Relaxed surfaces of Al3MgSnN5 (P21)

Miller indices refer to the conventional cell with roughly a = 6.5 Å, b = 5.2 Å, c = 14.1 Å, beta = 96.6°. A slab's termination, or an adsorbate's site, needn't be the most stable one. Unless it was free, the lattice is the bulk crystal's, which may come from another functional.

A (100) slab (24 Al, 8 Mg, 40 N and 8 Sn atoms), relaxed in r2SCAN with the first 32 atoms held:
80
Lattice="5.1716 0 0 0 14.1277 0 0 0 26.6694" pbc="T T F"
N 0.691 9.665 11.011
Al 2.573 9.734 11.011
Al 0.014 7.925 11.217
N 3.243 7.973 11.216
Sn 2.582 4.336 11.627
N 0.505 4.431 11.618
Mg 0.02 2.395 11.85
N 3.095 2.351 11.855
Sn 2.587 12.797 12.278
N 0.513 12.903 12.265
N 3.103 10.806 12.505
Mg 0.025 10.874 12.496
N 0.664 7.268 12.916
Al 2.606 7.297 12.908
Al 5.162 5.497 13.117
N 3.28 5.558 13.102
N 0.697 1.557 13.58
Al 2.573 1.638 13.553
N 3.283 14.038 13.739
Al 5.159 13.957 13.767
N 0.694 10.037 14.218
Al 2.576 10.098 14.203
Al 0.02 8.298 14.411
N 3.25 8.327 14.403
Mg 2.611 4.721 14.823
N 0.517 4.789 14.814
Sn 0.002 2.798 15.042
N 3.099 2.692 15.054
N 0.509 13.244 15.465
Mg 2.606 13.2 15.469
N 3.091 11.164 15.701
Sn 5.168 11.259 15.692
N 0.753 0.829 7.132
N 3.326 13.26 7.254
Al 2.521 0.697 7.4
Al 5.053 13.428 7.549
N 0.72 9.267 7.791
Al 2.49 9.183 8.098
N 3.308 7.6 8.161
Al 5.086 7.714 8.291
Mg 2.574 3.97 8.424
Sn 0.051 2.138 8.549
N 0.573 4.07 8.461
N 3.13 1.981 8.621
Mg 2.626 12.436 8.955
N 0.53 12.511 9.06
Sn 0.011 10.545 9.247
N 3.103 10.439 9.31
N 0.683 6.866 9.747
Al 2.617 6.879 9.741
Al 0.004 5.076 9.888
N 3.291 5.159 9.896
N 0.695 1.193 10.309
Al 2.575 1.277 10.356
N 3.275 13.655 10.544
Al 5.161 13.612 10.569
N 0.658 7.609 16.071
Al 2.599 7.641 16.062
Al 5.155 5.843 16.294
N 3.27 5.921 16.359
N 0.703 1.926 16.771
Al 2.584 2.032 16.8
Al 0.013 0.192 16.991
N 3.303 0.295 17.019
N 0.7 10.421 17.421
Al 2.582 10.486 17.42
Al 0.031 8.697 17.556
N 3.268 8.717 17.551
N 0.521 5.111 18.032
Sn 2.615 4.98 18.114
N 3.137 3.063 18.226
Mg 5.14 3.114 18.236
Sn 2.522 13.379 18.575
N 0.542 13.556 18.614
N 3.159 11.512 18.874
Mg 5.159 11.628 18.902
Al 2.498 7.841 18.994
N 0.724 7.977 19.13
Al 5.067 6.402 19.199
N 3.308 6.317 19.546

A (001) slab (12 Al, 4 Mg, 20 N and 4 Sn atoms), relaxed in r2SCAN with the first 11 atoms held:
40
Lattice="5.1716 0 0 0 6.4347 0 0 0 26.4381" pbc="T T F"
N 3.277 3.224 12.524
N 3.28 6.43 12.528
Al 5.162 0.004 12.59
Al 5.159 3.216 12.593
N 0.517 1.609 13.488
N 0.505 4.828 13.479
Mg 2.611 1.61 13.556
Sn 2.582 4.826 13.574
Sn 0.002 1.608 15.491
Mg 0.02 4.826 15.528
N 3.095 4.826 15.572
N 3.143 0.002 7.257
Mg 5.114 0.001 7.269
N 3.094 3.218 7.326
Sn 5.072 3.22 7.376
Al 2.617 1.527 8.076
Al 2.615 4.911 8.075
N 0.723 1.6 8.208
N 0.721 4.838 8.212
N 3.254 1.61 9.935
N 3.246 4.826 9.922
Al 0.007 1.602 9.986
Al 0.001 4.835 9.993
N 0.671 0.006 10.805
Al 2.622 0.002 10.764
N 0.657 3.213 10.813
Al 2.607 3.218 10.758
N 3.099 1.609 15.592
Al 2.553 0.004 16.435
Al 2.553 3.213 16.435
N 0.688 0.009 16.546
N 0.688 3.209 16.545
N 3.3 0.005 18.198
N 3.3 3.213 18.197
Al 0.017 0.088 18.363
Al 0.017 3.129 18.362
Sn 2.479 4.826 19.046
Mg 2.509 1.609 19.138
N 0.502 4.826 19.097
N 0.533 1.609 19.203

A (101) slab (24 Al, 8 Mg, 40 N and 8 Sn atoms), relaxed in r2SCAN with the first 40 atoms held:
80
Lattice="5.1716 0 0 0 16.1779 0 0 0 23.7808" pbc="T T F"
N 0.505 2.59 9.948
Sn 2.582 2.506 9.994
N 0.664 5.709 10.019
Al 2.606 5.732 10.001
N 0.509 12.205 9.999
Mg 2.606 12.167 10.02
Al 2.573 15.369 10.043
N 0.694 8.767 10.121
Al 2.576 8.817 10.083
N 0.697 15.289 10.068
N 3.28 4.211 10.866
Al 5.162 4.161 10.903
Al 5.159 13.787 10.943
N 3.283 13.867 10.918
Mg 0.02 0.811 10.966
N 3.095 0.773 10.987
Al 0.02 7.246 10.985
N 3.25 7.269 10.967
N 3.091 10.388 11.038
Sn 5.168 10.472 10.993
N 0.517 4.181 12.743
Al 2.573 0.788 12.829
Mg 2.611 4.123 12.777
N 0.657 7.293 12.807
Al 2.6 7.337 12.787
Sn 2.587 13.735 12.831
N 0.513 13.828 12.777
N 0.697 0.725 12.886
N 0.691 10.358 12.905
Al 2.573 10.421 12.877
Sn 0.002 2.442 13.738
N 3.277 5.82 13.664
Al 5.159 5.757 13.692
Al 5.159 15.39 13.74
N 3.283 15.453 13.683
N 3.099 2.35 13.792
Al 0.014 8.841 13.781
N 3.243 8.884 13.762
N 3.103 11.997 13.826
Mg 0.025 12.055 13.792
Mg 2.566 0.929 7.216
N 0.572 0.993 7.217
N 0.732 7.148 7.239
Sn 2.466 10.494 7.344
N 0.515 10.606 7.332
N 0.722 13.699 7.276
N 0.736 4.113 7.38
Al 2.491 4.169 7.533
Al 2.445 7.214 7.542
Al 2.471 13.775 7.55
N 3.314 2.613 8.033
N 3.31 12.221 8.008
Al 0.038 2.561 8.052
Al 0.081 5.677 8.095
Mg 0.036 8.768 8.095
Al 0.024 12.211 8.102
Sn 0.058 15.46 8.086
N 3.303 5.716 8.18
N 3.151 8.803 8.233
N 3.14 15.337 8.189
N 0.548 5.774 15.549
Sn 2.639 5.669 15.649
N 0.701 8.884 15.605
Al 2.644 8.905 15.626
N 0.561 15.408 15.596
N 0.742 2.333 15.686
Al 2.638 2.389 15.742
Al 2.619 11.987 15.712
Mg 2.627 15.466 15.728
N 0.73 11.98 15.809
Al 5.056 7.334 16.192
Al 5.058 10.42 16.24
Al 5.041 0.84 16.272
N 3.305 10.438 16.377
N 3.157 3.975 16.53
Mg 5.149 4.013 16.527
N 3.305 7.413 16.489
N 3.101 13.604 16.478
Sn 5.056 13.709 16.473
N 3.329 0.923 16.581

A (10-1) slab (24 Al, 8 Mg, 40 N and 8 Sn atoms), relaxed in r2SCAN with the first 28 atoms held:
80
Lattice="5.1716 0 0 0 14.8415 0 0 0 26.4151" pbc="T T F"
Sn 2.582 2.035 11.401
N 0.505 2.125 11.434
Al 5.159 11.888 11.391
N 3.283 11.972 11.401
N 3.091 8.534 11.933
Sn 5.168 8.623 11.966
N 0.697 13.527 11.967
Al 2.573 13.612 11.977
Al 0.014 5.451 12.577
N 3.243 5.494 12.597
N 0.509 10.513 12.616
Mg 2.606 10.471 12.601
N 0.691 7.109 13.14
Al 5.162 2.441 13.245
Al 2.573 7.172 13.17
N 3.28 2.502 13.258
N 0.664 4.126 13.827
Al 2.606 4.155 13.833
N 3.099 13.917 13.786
Sn 0.002 14.018 13.82
Al 5.159 10.845 14.427
Mg 2.611 1.006 14.451
N 0.517 1.071 14.472
N 3.283 10.916 14.471
N 3.103 7.496 14.98
Mg 0.025 7.561 15.002
N 0.697 12.492 14.981
Al 2.573 12.564 15.025
N 3.326 4.691 7.076
Al 5.045 4.708 7.435
N 3.092 1.22 7.81
Sn 5.047 1.348 7.832
N 0.758 6.173 7.934
Al 2.538 6.004 7.972
Mg 2.614 3.165 8.181
N 0.541 3.188 8.362
N 3.302 13.013 8.355
Al 5.051 13.001 8.651
N 0.713 14.613 8.812
Mg 5.16 9.646 8.921
Al 2.599 14.636 8.88
N 3.157 9.579 8.951
Sn 2.641 11.437 9.479
Al 0.04 6.538 9.591
N 3.281 6.543 9.614
N 0.551 11.575 9.558
N 0.71 8.194 10.107
Al 2.595 8.256 10.108
N 3.263 3.546 10.193
Al 5.147 3.504 10.225
N 3.08 0.137 10.744
Mg 0.016 0.215 10.796
N 0.663 5.154 10.813
Al 2.604 5.202 10.819
Al 0.02 4.447 15.582
N 3.252 4.445 15.595
Sn 2.575 9.379 15.644
N 0.508 9.493 15.658
N 0.69 6.051 16.235
Al 2.571 6.142 16.194
Al 0.007 1.379 16.282
N 3.296 1.414 16.335
N 0.681 3.066 16.79
Al 2.611 3.095 16.821
N 3.139 12.893 16.856
Mg 0.036 12.872 17
N 0.509 0.004 17.411
Sn 2.473 14.74 17.381
N 3.318 9.858 17.529
Al 0.041 9.821 17.591
Al 2.447 11.442 17.817
N 3.111 6.473 18.04
N 0.735 11.414 18.136
Sn 0.033 6.593 18.153
Al 5.083 3.609 18.4
N 3.308 3.452 18.505
N 0.562 8.42 18.684
Mg 2.554 8.373 18.682
Al 2.483 4.976 18.919
N 0.724 4.971 19.262

A (10-2) slab (36 Al, 12 Mg, 60 N and 12 Sn atoms), relaxed in r2SCAN with the first 54 atoms held:
120
Lattice="5.1716 0 0 0 17.9933 0 0 0 29.4576" pbc="T T F"
Mg 0.02 16.422 11.599
N 3.095 16.388 11.571
N 0.509 11.546 11.812
Mg 2.606 11.512 11.784
Al 5.159 1.726 12.179
N 3.277 1.774 12.228
N 0.697 14.603 12.221
Al 2.573 14.679 12.259
Al 0.02 4.789 12.576
N 3.25 4.815 12.591
Sn 2.582 17.946 12.821
N 0.505 0.026 12.883
N 3.103 7.908 13.017
Mg 0.025 7.962 13.059
N 0.657 3.111 13.286
Al 2.6 3.145 13.319
Al 5.159 11.246 13.629
N 0.694 6.15 13.676
Al 2.576 6.203 13.708
N 3.283 11.299 13.695
Sn 0.002 14.437 14.131
N 3.099 14.354 14.065
Sn 2.587 9.47 14.272
N 0.513 9.554 14.338
N 0.697 12.609 14.708
Al 5.162 17.704 14.694
N 3.28 17.758 14.727
Al 2.573 12.662 14.773
Al 0.014 2.769 15.083
N 3.243 2.803 15.116
Mg 2.611 15.946 15.343
N 0.517 16 15.385
N 3.091 5.888 15.52
Sn 5.168 5.961 15.581
N 0.664 1.1 15.812
Al 2.606 1.125 15.827
Al 5.159 9.228 16.144
N 0.691 4.14 16.174
Al 2.573 4.189 16.223
N 3.283 9.305 16.182
Mg 0.02 12.395 16.618
N 3.095 12.361 16.59
N 0.509 7.52 16.832
Mg 2.606 7.486 16.804
N 0.697 10.577 17.24
N 3.277 15.741 17.248
Al 5.159 15.692 17.199
Al 2.573 10.653 17.278
Al 0.02 0.762 17.595
N 3.25 0.788 17.61
Sn 2.582 13.92 17.841
N 0.505 13.993 17.902
N 3.103 3.881 18.037
Mg 0.025 3.935 18.079
N 3.303 5.771 7.157
Al 5.06 5.629 7.466
Sn 2.606 3.922 7.707
N 3.296 8.747 7.766
N 0.569 4.022 7.92
Al 5.055 8.696 7.918
N 3.151 11.881 8.072
Mg 5.145 11.968 8.072
N 0.683 7.065 8.296
Al 2.619 7.122 8.276
N 0.708 10.166 8.618
N 3.31 15.328 8.636
Al 2.605 10.212 8.656
Al 5.057 15.205 8.917
N 3.113 0.392 9.172
Sn 5.075 0.503 9.198
Sn 2.638 13.467 9.169
N 0.549 13.557 9.304
N 0.728 16.677 9.592
Al 0.003 3.714 9.68
N 3.302 3.787 9.675
Al 2.617 16.675 9.693
N 3.244 6.784 10.12
Al 5.169 6.757 10.152
Mg 2.618 2.003 10.316
N 0.552 2.031 10.366
N 3.076 9.905 10.542
Sn 5.142 10.005 10.577
N 0.67 5.097 10.806
Al 2.611 5.128 10.807
N 0.688 8.173 11.136
N 3.283 13.352 11.143
Al 2.58 8.205 11.208
Al 5.15 13.234 11.15
N 0.658 17.099 18.269
Al 2.575 17.132 18.255
N 0.688 2.108 18.702
Al 2.561 2.206 18.711
Al 5.164 7.228 18.671
N 3.281 7.265 18.709
N 3.117 10.341 19.069
Sn 0.025 10.443 19.187
Sn 2.585 5.443 19.314
N 0.511 5.536 19.361
N 0.7 8.594 19.751
Al 2.586 8.668 19.814
Al 0.028 13.664 19.78
N 3.299 13.721 19.796
Al 0.039 16.752 20.132
N 3.269 16.816 20.092
Mg 2.573 11.877 20.338
N 0.571 11.993 20.34
N 3.115 1.898 20.546
Al 2.471 15.183 20.505
Sn 0.03 1.958 20.682
N 0.713 15.135 20.658
Al 2.452 0.24 20.913
N 0.703 0.113 21.215
Al 0.028 5.197 21.262
N 3.306 5.261 21.262
N 3.139 8.361 21.556
Mg 5.136 8.239 21.652
N 0.563 3.516 21.795
Mg 2.552 3.469 21.811
Al 2.486 6.751 22.02
N 0.744 6.535 22.309

A (10-3) slab (36 Al, 12 Mg, 60 N and 12 Sn atoms), relaxed in r2SCAN:
120
Lattice="5.1716 0 0 0 22.5845 0 0 0 26.4254" pbc="T T F"
N 3.163 6.218 7.165
Mg 5.148 6.244 7.167
N 0.722 4.432 7.382
N 3.156 14.98 7.627
Mg 5.142 15.005 7.631
Al 2.464 4.638 7.673
N 0.715 13.18 7.753
Al 2.459 13.375 8.044
N 3.317 0.635 8.305
N 3.31 9.477 8.431
Al 5.088 0.522 8.464
Sn 2.627 7.563 8.563
N 0.728 21.505 8.615
N 0.542 7.577 8.711
Al 5.059 9.283 8.721
Al 2.505 21.692 8.765
N 3.107 3.676 9.136
Sn 0.006 3.765 9.126
Sn 2.62 16.262 9.084
N 3.3 18.178 9.054
N 0.535 16.264 9.227
Al 5.057 17.965 9.332
N 0.707 1.863 9.434
Al 2.59 1.883 9.471
N 3.104 12.367 9.475
Sn 0.002 12.467 9.479
N 0.705 10.545 9.723
Al 2.582 10.56 9.745
Al 0.026 20.848 10.199
N 3.269 20.875 10.257
Al 5.161 6.812 10.432
N 3.285 6.946 10.447
N 0.68 19.084 10.525
Al 2.609 19.125 10.503
Mg 2.618 5.019 10.743
N 0.498 5.003 10.764
Al 5.162 15.479 10.941
N 3.279 15.599 10.956
N 0.513 13.666 11.14
Mg 2.616 13.669 11.085
N 3.097 1.246 11.259
Mg 0.036 1.307 11.319
N 3.095 9.854 11.475
Mg 0.028 9.889 11.572
N 0.692 21.967 11.57
Al 2.578 22.028 11.623
N 0.695 7.957 11.758
Al 2.581 8.02 11.804
Al 0.011 18.364 12.194
N 3.25 18.405 12.179
N 0.665 16.572 12.374
Al 2.611 16.612 12.385
Al 5.162 4.358 12.498
N 3.282 4.406 12.586
Sn 2.592 2.503 12.82
Al 5.164 12.973 12.834
N 0.513 2.561 12.909
N 3.28 13.013 12.884
Sn 2.588 11.096 13.038
N 0.512 11.163 13.129
N 3.097 21.302 13.296
Sn 0.002 21.369 13.387
N 3.099 7.32 13.516
N 0.694 19.452 13.542
Sn 0.006 7.377 13.606
Al 2.578 19.492 13.592
N 0.697 5.474 13.839
Al 2.577 5.523 13.927
Al 0.025 15.853 14.04
N 3.251 15.893 14.051
N 0.664 14.06 14.246
Al 2.597 14.101 14.231
Al 5.167 1.861 14.621
N 3.281 1.923 14.667
Al 5.164 10.437 14.802
N 0.509 0.026 14.95
N 3.278 10.498 14.856
Mg 2.614 22.575 14.853
Mg 2.621 8.574 15.106
N 0.511 8.635 15.166
Mg 0.03 18.796 15.34
N 3.099 18.798 15.285
N 0.693 16.866 15.469
Al 2.577 16.985 15.484
Mg 0.032 4.862 15.683
N 3.084 4.877 15.662
Al 0.023 13.34 15.923
N 3.266 13.381 15.901
N 0.699 2.934 15.978
Al 2.575 3.068 15.993
N 0.683 11.59 16.168
Al 2.612 11.617 16.227
N 3.291 21.92 16.702
Al 5.167 21.905 16.681
Sn 2.588 19.998 16.947
Al 0.004 7.998 16.955
N 3.293 8.017 16.992
N 0.519 20.098 16.951
Al 2.471 14.5 17.094
N 3.121 16.201 17.198
Sn 2.592 6.115 17.299
N 0.521 6.205 17.289
Sn 0.034 16.203 17.341
N 0.714 14.287 17.371
Al 2.473 0.598 17.704
N 3.128 2.304 17.715
Al 5.09 10.773 17.661
N 3.314 10.96 17.811
Sn 0.042 2.318 17.862
N 0.725 0.404 17.994
Al 2.502 9.359 17.962
N 0.731 9.245 18.12
Al 5.045 19.09 18.381
N 3.301 19.285 18.672
Al 5.05 5.243 18.752
N 0.57 17.485 18.799
Mg 2.556 17.46 18.794
N 3.308 5.448 19.043
Mg 2.562 3.637 19.258
N 0.577 3.662 19.261
